Relaxed structures from a DFT study of these cases:
- an O vacancy with added N near the interface of amorphous Al2O3 on amorphous InGaZnO4
- an O vacancy near the interface of amorphous Al2O3 on amorphous InGaZnO4

They can include metastable forms and reference structures, such as a clean host or a free molecule. Learned potentials proposed many of the starting structures, and made any amorphous part.

A periodic cell (Al52Ga20In20NO157Zn20, net moment 1 μB), relaxed in r2SCAN:
270
Lattice="11 0 0 0 11 0 0 0 25.6374" pbc="T T T"
O 7.615 9.549 0.209
Ga 8.321 3.891 0.289
O 0.379 10.044 0.272
In 2.614 4.026 0.426
O 5.813 7.274 0.646
Zn 3.572 0.607 0.731
Zn 7.044 0.295 0.762
Ga 5.772 5.395 1.029
In 9.473 9.152 0.957
O 5.949 3.298 1.11
O 9.105 5.405 1.092
In 3.678 7.587 1.067
In 0.05 6.255 1.151
O 1.491 7.834 1.219
O 3.917 5.453 1.265
Zn 10.962 3.08 1.545
O 3.142 2.308 1.617
O 9.065 2.757 1.562
O 3.4 9.874 1.599
O 0.432 1.154 1.725
Zn 1.526 9.742 1.903
O 0.979 4.575 2.177
O 5.863 0.382 2.376
O 8.814 10.708 2.385
O 9.678 7.656 2.509
Ga 5.85 2.227 2.552
O 6.448 5.612 2.843
Zn 8.51 5.911 2.928
Ga 10.381 0.421 3.026
O 4.339 7.757 3.09
Ga 2.865 2.119 3.406
Zn 8.881 2.971 3.474
O 0.4 9.85 3.5
In 4.317 9.951 3.499
O 1.041 6.802 3.744
O 7.193 2.186 3.823
O 4.624 2.77 3.86
Zn 4.999 4.784 3.939
Ga 1.346 4.95 3.972
Ga 10.734 8.091 3.97
In 7.407 0.002 4.108
O 2.924 0.438 4.1
O 9.38 4.63 4.249
Zn 2.876 7.201 4.233
In 6.068 7.382 4.284
O 1.666 3.079 4.364
O 10.108 1.546 4.46
O 6.071 9.45 4.451
O 3.218 5.27 4.558
O 7.961 6.964 4.992
Zn 1.631 10.293 5.019
O 2.973 8.916 5.104
O 8.778 10.115 5.448
Ga 5.724 2.491 5.483
O 6.165 4.306 5.519
Zn 0.124 3.013 5.638
O 10.659 8.202 5.782
O 6.585 0.952 5.921
O 0.854 4.954 5.893
In 8.272 5.046 5.943
O 5.088 6.888 6.12
In 2.799 4.088 6.36
In 9.776 0.599 6.454
O 4.147 2.372 6.57
In 8.668 8.298 6.597
Zn 0.274 6.578 6.705
O 0.831 10.798 6.717
In 3.864 8.324 6.916
O 9.727 2.667 7.018
Zn 2.73 0.977 7.094
O 1.494 2.564 7.155
O 4.138 10.433 7.291
Zn 5.641 5.427 7.357
O 9.398 6.343 7.378
O 1.743 7.708 7.582
In 6.335 10.863 7.645
O 7.427 4.456 7.774
O 7.037 8.858 7.805
Ga 0.799 9.315 7.85
O 3.99 4.541 8.033
O 8.424 0.445 8.105
In 8.07 2.577 8.496
Ga 4.391 2.738 8.548
O 6.057 1.9 8.644
O 10.103 9.061 8.591
In 0.233 3.051 8.777
Zn 8.538 5.527 9.008
O 4.17 8.345 9.03
O 3.299 1.192 9.107
Ga 3.852 10.243 9.192
O 5.906 6.127 9.257
O 1.932 9.777 9.318
O 10.921 1.124 9.53
O 9.43 3.819 9.637
Zn 2.232 7.61 9.559
In 6.277 8.162 9.644
O 5.663 10.409 9.807
In 9.328 10.922 9.95
O 1.683 3.868 10.002
Zn 1.615 0.517 10.109
Ga 9.972 7.892 10.092
O 8.3 7.065 10.213
Ga 4.66 5.285 10.304
O 0.466 6.902 10.337
O 4.511 3.417 10.38
Zn 6.088 1.278 10.557
O 8.043 1.504 10.562
O 3.172 6.403 10.742
Ga 2.86 2.972 11.2
O 9.733 9.36 11.258
In 1.171 5.29 11.569
O 2.162 1.355 11.714
In 9.191 2.824 11.698
O 3.344 9.338 11.838
Zn 7.506 6.243 11.942
O 5.858 8.476 11.941
O 5.412 5.912 11.996
Ga 4.19 7.494 11.959
O 5.173 1.209 12.232
O 10.971 3.599 12.249
O 8.102 4.497 12.381
Zn 4.971 10.312 12.363
O 2.806 4.21 12.536
O 10.082 1.035 12.762
Ga 0.91 1.204 13.047
Ga 9.758 8.919 13.047
O 8.263 7.727 13.189
Ga 2.258 9.095 13.333
Zn 4.323 4.894 13.409
O 0.51 8.247 13.375
O 3.245 7.311 13.503
O 0.526 5.567 13.59
Ga 5.862 2.013 13.699
O 7.713 2.136 13.751
Ga 6.645 8.402 13.75
O 5.83 3.826 14.021
Al 0.061 3.932 14.046
Al 7.722 4.005 14.031
O 1.469 10.696 13.958
O 6.206 10.152 14.069
O 0.977 2.44 14.355
O 9.446 9.921 14.538
Al 0.615 6.938 14.585
In 9.263 1.07 14.773
O 9.414 3.694 14.814
O 7.452 5.518 15.028
O 3.061 9.176 15.123
O 5.725 7.552 15.224
Al 3.604 7.454 15.325
O 5.282 1.41 15.395
O 4.086 5.648 15.369
O 10.163 7.195 15.529
O 1.92 6.73 15.709
Al 1.887 10.361 15.711
Al 6.16 10.888 15.675
Al 5.802 5.616 15.807
O 3.045 3.363 15.903
O 0.622 4.227 16.008
Al 8.623 6.447 16.023
Al 9.785 8.927 15.953
Al 1.394 2.467 16.103
Al 2.379 5.008 16.089
O 7.805 0.281 16.227
O 2.222 0.931 16.342
O 8.18 8.206 16.368
O 0.372 9.594 16.443
O 10.527 1.846 16.541
Al 4.567 2.698 16.462
Al 9.834 3.565 16.649
O 5.735 4.037 16.794
O 5.507 9.698 16.8
Al 6.503 8.171 16.937
O 8.95 5.119 17.163
O 8.097 2.766 17.257
O 3.891 7.611 17.284
O 6.652 6.325 17.359
Al 7.298 4.284 17.6
O 2.645 10.046 17.708
Al 7.886 1.104 17.798
Al 4.152 9.259 17.84
O 2.317 5.217 17.864
O 4.273 1.832 17.97
O 1.526 2.548 18.065
Al 2.582 0.979 18.174
Al 0.886 9.504 18.169
Al 2.677 6.847 18.348
O 10.355 3.567 18.525
Al 10.861 1.76 18.616
O 6.507 0.454 18.7
O 1.252 7.824 18.663
O 6.743 8.426 18.723
O 0.854 0.188 18.813
O 9.289 0.802 18.827
Al 1.176 4.208 18.81
O 10.177 9.076 18.814
Al 7.2 6.721 19.137
O 7.478 4.649 19.328
O 8.956 6.719 19.34
Al 9.414 4.936 19.38
Al 5.112 1.418 19.504
Al 10.619 7.432 19.515
O 0.193 5.628 19.614
O 4.509 9.272 19.607
Al 9.411 10.321 19.804
O 3.249 0.792 19.941
O 3.521 6.655 19.885
Al 6.386 9.851 19.892
O 2.141 4.041 20.325
O 5.975 6.304 20.349
O 0.485 1.941 20.425
O 5.992 2.691 20.498
Al 1.03 0.218 20.684
Al 4.831 7.683 20.707
O 7.976 9.993 20.677
Al 6.141 4.53 20.778
O 2.001 9.677 20.831
O 5.506 0.248 20.887
Al 3.023 5.399 21.011
Al 3.735 10.35 20.978
O 9.567 4.582 21.116
O 10.456 10.54 21.137
O 10.858 7.562 21.309
O 6.1 8.711 21.427
Al 1.448 2.897 21.492
O 4.444 4.553 21.654
Al 0.085 5.604 21.666
Al 1.676 8.138 21.778
Al 6.578 1.427 21.864
O 1.826 6.287 21.934
O 3.589 8.223 21.987
O 8.236 2.119 22.283
O 7.107 4.723 22.33
Al 8.652 3.877 22.378
Al 7.56 9.251 22.361
O 1.101 0.498 22.525
O 2.829 2.419 22.519
O 0.61 3.975 22.545
O 3.853 10.847 22.791
Al 4.253 3.347 22.925
Al 10.643 10.414 22.891
O 9.26 9.21 23.046
O 6.918 10.904 23.037
O 5.634 2.261 23.154
Al 2.55 0.87 23.337
O 10.264 5.937 23.281
Al 10.175 7.7 23.341
O 0.767 8.823 23.314
Al 6.658 5.884 23.614
O 5.036 6.452 23.584
N 7.394 7.613 23.599
Al 4.151 7.924 23.625
Al 5.321 10.802 23.806
Al 8.76 1.73 23.954
O 9.292 3.571 24.101
O 10.099 0.628 24.236
Al 0.072 4.295 24.185
O 5.233 9.147 24.371
O 4.176 3.517 24.68
O 2.839 8.045 24.763
O 2.19 0.689 24.999
Al 5.722 2.549 25.039
O 6.869 4.867 25.109
Al 6.597 8.325 25.141
Al 1.142 8.502 25.127
O 7.517 1.953 25.182
O 1.136 5.299 25.2
O 10.414 7.755 25.203
O 5.203 0.797 25.288
O 0.557 2.801 25.27
Al 0.498 0.938 25.519

A periodic cell (Al52Ga20In20NO157Zn20, charge -1), relaxed in r2SCAN:
270
Lattice="11 0 0 0 11 0 0 0 25.6374" pbc="T T T"
Ga 8.277 3.832 0.263
O 7.556 9.521 0.277
O 0.337 10.016 0.267
In 2.577 3.99 0.431
O 5.747 7.214 0.614
Zn 6.929 0.28 0.669
Zn 3.548 0.598 0.683
Ga 5.722 5.347 1.011
O 9.038 5.379 1.049
In 9.429 9.171 1.033
O 5.9 3.259 1.13
In 3.631 7.545 1.057
In 0.004 6.235 1.193
O 1.448 7.801 1.188
O 3.871 5.403 1.304
O 3.106 2.274 1.625
O 9.027 2.737 1.581
Zn 10.929 3.028 1.577
O 3.376 9.875 1.588
O 0.41 1.111 1.734
Zn 1.5 9.698 1.858
O 0.914 4.542 2.214
O 5.851 0.346 2.371
O 8.831 10.668 2.475
Ga 5.833 2.182 2.556
O 9.645 7.612 2.55
O 6.421 5.597 2.836
Zn 8.47 5.856 2.893
Ga 10.403 0.39 3.069
O 4.322 7.745 3.077
Ga 2.857 2.086 3.412
Zn 8.861 2.939 3.488
O 0.417 9.808 3.509
In 4.307 9.935 3.471
O 1.043 6.782 3.75
O 7.172 2.154 3.838
O 4.614 2.743 3.867
Zn 4.985 4.753 3.925
Ga 1.338 4.929 3.984
Ga 10.729 8.061 3.985
O 2.931 0.418 4.134
In 7.399 10.968 4.119
O 9.344 4.615 4.242
Zn 2.876 7.184 4.237
In 6.051 7.362 4.278
O 1.68 3.059 4.389
O 10.118 1.533 4.489
O 6.049 9.43 4.458
O 3.212 5.253 4.561
O 7.93 6.957 5.029
Zn 1.635 10.258 5.028
O 2.978 8.889 5.118
Ga 5.734 2.47 5.479
O 6.158 4.29 5.518
O 8.768 10.1 5.484
Zn 0.134 2.984 5.657
O 10.658 8.182 5.795
O 6.6 0.937 5.94
O 0.847 4.934 5.902
In 8.261 5.041 5.945
O 5.078 6.869 6.121
In 2.805 4.066 6.354
In 9.778 0.579 6.48
O 4.159 2.354 6.576
In 8.666 8.279 6.609
Zn 0.28 6.563 6.72
O 0.836 10.781 6.726
In 3.875 8.316 6.924
O 9.739 2.65 7.04
Zn 2.745 0.961 7.092
O 1.506 2.551 7.173
O 4.147 10.422 7.302
Zn 5.641 5.414 7.353
O 9.403 6.327 7.389
O 1.746 7.696 7.599
In 6.348 10.852 7.66
O 7.43 4.444 7.779
O 7.039 8.845 7.817
Ga 0.807 9.306 7.867
O 3.992 4.529 8.026
O 8.434 0.433 8.138
In 8.083 2.57 8.51
Ga 4.404 2.732 8.546
O 10.114 9.057 8.614
O 6.07 1.896 8.652
In 0.244 3.055 8.792
Zn 8.538 5.521 9.016
O 4.184 8.339 9.038
O 3.316 1.186 9.111
Ga 3.864 10.236 9.206
O 5.921 6.121 9.252
O 1.944 9.775 9.33
O 10.938 1.125 9.542
O 9.437 3.818 9.648
Zn 2.248 7.607 9.57
In 6.292 8.156 9.657
O 5.677 10.405 9.813
O 1.689 3.888 10.013
In 9.349 10.927 9.984
Zn 1.636 0.522 10.112
Ga 9.986 7.896 10.118
O 8.316 7.066 10.22
Ga 4.684 5.286 10.314
O 4.527 3.421 10.376
O 0.485 6.913 10.366
Zn 6.103 1.275 10.558
O 8.058 1.507 10.582
O 3.197 6.407 10.748
Ga 2.876 2.993 11.197
O 9.761 9.362 11.287
In 1.194 5.31 11.599
O 2.183 1.378 11.707
In 9.205 2.828 11.722
O 3.376 9.344 11.829
O 5.892 8.477 11.943
O 5.44 5.915 11.996
Zn 7.532 6.257 11.959
Ga 4.221 7.498 11.963
O 5.205 1.212 12.235
O 10.973 3.641 12.263
O 8.129 4.514 12.388
Zn 4.998 10.315 12.374
O 2.839 4.229 12.534
O 10.12 1.039 12.76
Ga 0.944 1.226 13.053
Ga 9.797 8.924 13.084
O 8.3 7.737 13.193
Ga 2.29 9.096 13.331
Zn 4.36 4.893 13.421
O 0.544 8.252 13.409
O 3.274 7.323 13.501
O 0.568 5.589 13.631
Ga 5.919 2.018 13.69
O 7.773 2.152 13.749
Ga 6.689 8.416 13.76
O 1.529 10.718 13.936
O 5.875 3.826 14.009
Al 7.758 4.032 14.045
Al 0.074 3.96 14.063
O 6.247 10.171 14.056
O 1.008 2.48 14.345
Al 0.644 6.956 14.641
O 9.486 9.918 14.576
In 9.305 1.058 14.786
O 9.441 3.74 14.834
O 7.483 5.554 15.022
O 3.119 9.199 15.102
O 5.75 7.581 15.213
O 4.141 5.669 15.348
Al 3.659 7.479 15.324
O 5.324 1.425 15.378
O 10.2 7.207 15.6
O 1.981 6.747 15.724
Al 1.958 10.396 15.691
Al 6.189 10.901 15.668
Al 5.846 5.652 15.822
O 3.087 3.377 15.851
Al 9.829 8.95 16.029
Al 1.422 2.492 16.095
O 0.668 4.241 16.066
Al 2.456 5.024 16.084
Al 8.637 6.463 16.067
O 7.832 0.273 16.224
O 2.265 0.97 16.318
Al 4.604 2.722 16.436
O 8.196 8.23 16.361
O 0.45 9.634 16.398
O 10.544 1.84 16.488
Al 9.832 3.541 16.672
O 5.765 4.063 16.78
O 5.533 9.722 16.789
Al 6.524 8.199 16.941
O 8.088 2.742 17.246
O 8.936 5.099 17.181
O 3.968 7.632 17.287
O 6.681 6.362 17.35
Al 7.308 4.259 17.626
O 2.72 10.105 17.676
Al 7.907 1.085 17.802
O 4.315 1.874 17.943
O 2.505 5.195 17.852
Al 4.2 9.28 17.859
O 1.546 2.567 18.055
Al 0.965 9.548 18.122
Al 2.631 1.014 18.16
Al 2.739 6.853 18.337
O 10.311 3.485 18.52
Al 10.882 1.757 18.648
O 1.362 7.898 18.568
O 6.517 0.452 18.692
Al 1.168 4.273 18.672
O 6.755 8.459 18.718
O 10.204 9.072 18.655
O 0.903 0.206 18.81
O 9.322 0.759 18.8
O 0.122 5.7 18.983
Al 7.207 6.752 19.147
O 7.492 4.671 19.334
Al 9.459 5.003 19.279
O 8.943 6.785 19.342
Al 10.695 7.407 19.332
Al 5.132 1.428 19.491
O 4.544 9.288 19.627
Al 9.447 10.257 19.751
O 3.334 0.822 19.901
O 3.47 6.704 19.939
Al 6.407 9.868 19.898
O 1.924 4.201 20.337
O 5.945 6.32 20.316
O 0.471 1.927 20.434
O 6.013 2.71 20.462
Al 1.016 0.211 20.701
Al 4.834 7.701 20.74
O 8.008 10.013 20.653
Al 6.141 4.548 20.762
O 2.045 9.723 20.824
O 5.552 0.267 20.898
O 9.723 4.715 21.049
Al 3.752 10.381 20.977
Al 2.972 5.439 21.052
O 0.087 7.454 21.065
O 10.489 10.425 21.096
O 6.16 8.699 21.442
Al 1.347 2.971 21.491
O 4.404 4.521 21.577
Al 6.591 1.504 21.845
Al 1.667 8.169 21.798
Al 0.102 5.755 21.882
O 3.615 8.272 21.999
O 1.88 6.285 22.138
O 8.262 2.199 22.234
Al 8.75 3.989 22.328
O 7.154 4.77 22.276
Al 7.595 9.309 22.334
O 1.051 0.522 22.514
O 2.766 2.455 22.473
O 0.547 3.997 22.632
O 3.857 10.908 22.779
Al 4.203 3.367 22.9
Al 10.674 10.287 22.878
O 9.257 9.155 23.038
O 6.948 10.951 23.045
O 5.636 2.343 23.123
Al 2.508 0.891 23.307
O 10.107 5.95 23.349
O 0.869 8.923 23.3
O 4.949 6.354 23.533
Al 6.605 5.875 23.609
Al 4.137 7.864 23.628
N 7.555 7.417 23.829
Al 9.361 7.496 23.794
Al 5.323 10.776 23.778
Al 8.744 1.717 23.898
O 9.274 3.558 24.112
O 10.068 0.596 24.216
Al 0.027 4.213 24.275
O 5.265 9.106 24.323
O 4.102 3.483 24.666
O 2.83 8.009 24.776
O 2.156 0.688 24.976
Al 5.724 2.619 24.999
Al 1.083 8.461 25.04
O 6.742 4.708 25.06
Al 6.614 8.251 25.134
O 5.194 0.813 25.243
O 7.509 1.955 25.157
O 1.067 5.267 25.247
O 0.525 2.756 25.313
O 10.322 7.755 25.299
Al 0.455 0.884 25.502

A periodic cell (Al52Ga20In20NO157Zn20, charge -1), relaxed in r2SCAN:
270
Lattice="11 0 0 0 11 0 0 0 25.6374" pbc="T T T"
Ga 8.279 3.818 0.296
O 7.535 9.533 0.279
O 0.292 9.954 0.262
In 2.593 3.983 0.471
O 5.723 7.234 0.636
Zn 6.923 0.296 0.663
Zn 3.547 0.567 0.678
Ga 5.725 5.362 1.02
In 9.398 9.121 1.018
O 5.897 3.261 1.141
O 8.997 5.369 1.099
In 3.604 7.539 1.067
In 10.966 6.188 1.164
O 1.406 7.755 1.173
O 3.871 5.402 1.321
O 3.107 2.24 1.635
O 9.07 2.712 1.588
Zn 10.974 2.954 1.619
O 3.347 9.848 1.599
O 0.419 1.032 1.748
Zn 1.471 9.655 1.852
O 0.931 4.514 2.193
O 5.829 0.332 2.364
O 9.641 7.593 2.542
O 8.819 10.628 2.479
Ga 5.815 2.168 2.555
O 6.408 5.595 2.846
Zn 8.459 5.854 2.942
Ga 10.388 0.341 3.084
O 4.304 7.731 3.087
Ga 2.854 2.059 3.425
Zn 8.861 2.915 3.489
O 0.416 9.772 3.517
In 4.292 9.916 3.478
O 1.042 6.753 3.748
O 7.165 2.135 3.825
O 4.606 2.728 3.875
Zn 4.983 4.737 3.93
Ga 1.337 4.907 3.977
Ga 10.727 8.03 3.978
In 7.389 10.953 4.115
O 2.931 0.401 4.164
O 9.351 4.584 4.258
Zn 2.87 7.16 4.256
In 6.04 7.35 4.279
O 1.656 3.037 4.374
O 10.112 1.503 4.491
O 6.04 9.416 4.459
O 3.208 5.227 4.564
O 7.929 6.929 5.011
Zn 1.624 10.232 5.037
O 2.969 8.867 5.13
Ga 5.73 2.457 5.481
O 6.163 4.274 5.519
O 8.758 10.087 5.488
Zn 0.126 2.973 5.657
O 10.649 8.157 5.787
O 6.599 0.925 5.937
O 0.849 4.921 5.905
In 8.264 5.017 5.955
O 5.072 6.855 6.122
In 2.801 4.058 6.365
In 9.771 0.565 6.485
O 4.157 2.348 6.579
In 8.66 8.261 6.6
Zn 0.278 6.551 6.723
O 0.827 10.767 6.73
In 3.876 8.307 6.932
O 9.732 2.641 7.039
Zn 2.748 0.95 7.088
O 1.502 2.537 7.171
O 4.147 10.414 7.304
Zn 5.642 5.405 7.356
O 9.397 6.316 7.389
O 1.74 7.689 7.606
In 6.35 10.841 7.658
O 7.425 4.436 7.788
O 7.034 8.831 7.807
Ga 0.805 9.3 7.88
O 3.992 4.524 8.029
O 8.432 0.425 8.145
In 8.083 2.563 8.516
Ga 4.405 2.726 8.549
O 10.112 9.053 8.62
O 6.07 1.889 8.651
In 0.244 3.052 8.791
Zn 8.534 5.519 9.022
O 4.184 8.334 9.043
O 3.319 1.18 9.11
Ga 3.866 10.231 9.21
O 5.922 6.12 9.252
O 1.946 9.771 9.335
O 10.94 1.121 9.537
O 9.438 3.816 9.648
Zn 2.246 7.604 9.574
In 6.296 8.153 9.657
O 5.684 10.398 9.808
O 1.687 3.893 10.01
In 9.352 10.928 9.994
Zn 1.639 0.523 10.109
Ga 9.983 7.899 10.127
O 8.313 7.067 10.223
Ga 4.685 5.287 10.316
O 4.529 3.421 10.377
O 0.482 6.916 10.371
Zn 6.105 1.267 10.555
O 8.059 1.51 10.584
O 3.198 6.407 10.75
Ga 2.875 3.001 11.195
O 9.76 9.364 11.295
In 1.193 5.316 11.601
O 2.183 1.386 11.701
In 9.204 2.834 11.726
O 3.382 9.35 11.822
O 5.897 8.48 11.947
O 5.441 5.92 11.996
Zn 7.532 6.268 11.964
Ga 4.225 7.502 11.961
O 5.21 1.214 12.232
O 10.972 3.651 12.266
O 8.131 4.524 12.386
Zn 5 10.318 12.381
O 2.838 4.234 12.534
O 10.122 1.04 12.752
Ga 0.945 1.237 13.045
Ga 9.801 8.934 13.097
O 8.304 7.746 13.198
Ga 2.294 9.104 13.324
Zn 4.36 4.896 13.421
O 0.548 8.264 13.412
O 3.272 7.333 13.498
O 0.565 5.604 13.631
Ga 5.927 2.025 13.681
O 7.782 2.163 13.742
Ga 6.694 8.427 13.762
O 1.541 10.731 13.923
O 5.88 3.832 14
Al 7.759 4.045 14.043
Al 0.076 3.974 14.066
O 6.254 10.182 14.054
O 1.004 2.487 14.339
Al 0.645 6.969 14.646
O 9.492 9.926 14.59
In 9.311 1.063 14.782
O 9.441 3.755 14.834
O 7.484 5.571 15.017
O 3.133 9.216 15.093
O 5.749 7.596 15.211
O 4.144 5.684 15.341
Al 3.663 7.494 15.32
O 5.328 1.438 15.369
O 10.206 7.223 15.613
O 1.986 6.762 15.725
Al 1.973 10.416 15.676
Al 6.193 10.915 15.665
O 3.092 3.392 15.836
Al 5.848 5.674 15.818
Al 1.427 2.507 16.086
O 0.674 4.254 16.053
Al 2.463 5.038 16.08
Al 8.637 6.48 16.065
Al 9.836 8.967 16.057
O 7.834 0.291 16.22
O 2.276 0.99 16.307
Al 4.61 2.739 16.422
O 8.194 8.245 16.359
O 0.471 9.652 16.38
O 10.545 1.85 16.479
Al 9.829 3.55 16.665
O 5.767 4.082 16.766
O 5.537 9.737 16.787
Al 6.525 8.214 16.943
O 8.086 2.761 17.249
O 8.932 5.111 17.178
O 6.677 6.381 17.346
O 3.971 7.647 17.288
Al 7.3 4.276 17.625
O 2.735 10.132 17.669
Al 7.91 1.102 17.797
O 2.517 5.203 17.85
O 4.328 1.901 17.934
Al 4.206 9.296 17.858
O 1.554 2.582 18.046
Al 2.644 1.038 18.149
Al 0.98 9.571 18.099
Al 2.738 6.865 18.333
O 10.32 3.496 18.498
Al 10.886 1.768 18.637
O 1.372 7.927 18.555
O 10.196 9.088 18.599
O 6.519 0.474 18.685
Al 1.164 4.29 18.657
O 6.744 8.476 18.721
O 0.909 0.217 18.8
O 9.326 0.768 18.79
O 0.12 5.728 18.909
Al 7.203 6.764 19.149
Al 9.462 5.025 19.235
O 7.482 4.712 19.326
O 8.944 6.811 19.323
Al 10.698 7.425 19.293
Al 5.148 1.468 19.486
O 4.538 9.318 19.63
Al 9.444 10.258 19.728
O 3.343 0.867 19.89
O 3.45 6.718 19.945
Al 6.401 9.897 19.894
O 1.886 4.227 20.347
O 5.939 6.35 20.328
O 0.467 1.928 20.421
O 6.026 2.75 20.461
O 8.007 10.023 20.64
Al 1.011 0.216 20.692
Al 4.819 7.725 20.743
Al 6.16 4.58 20.782
O 2.067 9.75 20.829
O 5.565 0.314 20.895
O 9.762 4.709 20.973
O 0.109 7.469 21.022
Al 3.763 10.442 20.957
Al 2.955 5.454 21.064
O 10.494 10.405 21.072
O 6.132 8.742 21.449
Al 1.315 2.98 21.488
O 4.391 4.537 21.587
Al 0.072 5.771 21.84
Al 1.67 8.179 21.785
Al 6.619 1.574 21.851
O 3.592 8.237 22.012
O 1.838 6.267 22.159
O 8.274 2.299 22.276
O 7.173 4.827 22.291
Al 7.574 9.345 22.327
Al 8.848 4.188 22.409
O 1.028 0.531 22.507
O 2.727 2.477 22.501
O 0.466 3.967 22.642
O 3.853 10.934 22.757
Al 4.182 3.383 22.911
Al 10.659 10.284 22.861
O 9.235 9.159 23.017
O 6.948 10.982 23.043
O 5.625 2.374 23.126
O 9.863 5.926 23.16
Al 2.488 0.884 23.307
O 0.852 8.919 23.284
Al 6.58 5.894 23.63
O 4.917 6.344 23.581
Al 4.114 7.861 23.643
N 7.494 7.457 23.839
Al 9.289 7.494 23.751
Al 5.315 10.798 23.762
Al 8.748 1.748 23.902
O 10.058 0.593 24.218
O 9.319 3.559 24.21
Al 0.099 4.009 24.328
O 5.222 9.132 24.329
O 4.087 3.484 24.681
O 2.8 7.99 24.782
O 2.152 0.579 24.968
Al 5.721 2.634 25.003
Al 1.051 8.424 25.019
O 6.74 4.717 25.076
Al 6.567 8.28 25.145
O 5.185 0.825 25.235
O 7.505 1.968 25.169
O 1.023 5.199 25.223
O 10.298 7.691 25.239
O 0.607 2.645 25.353
Al 0.455 0.797 25.513
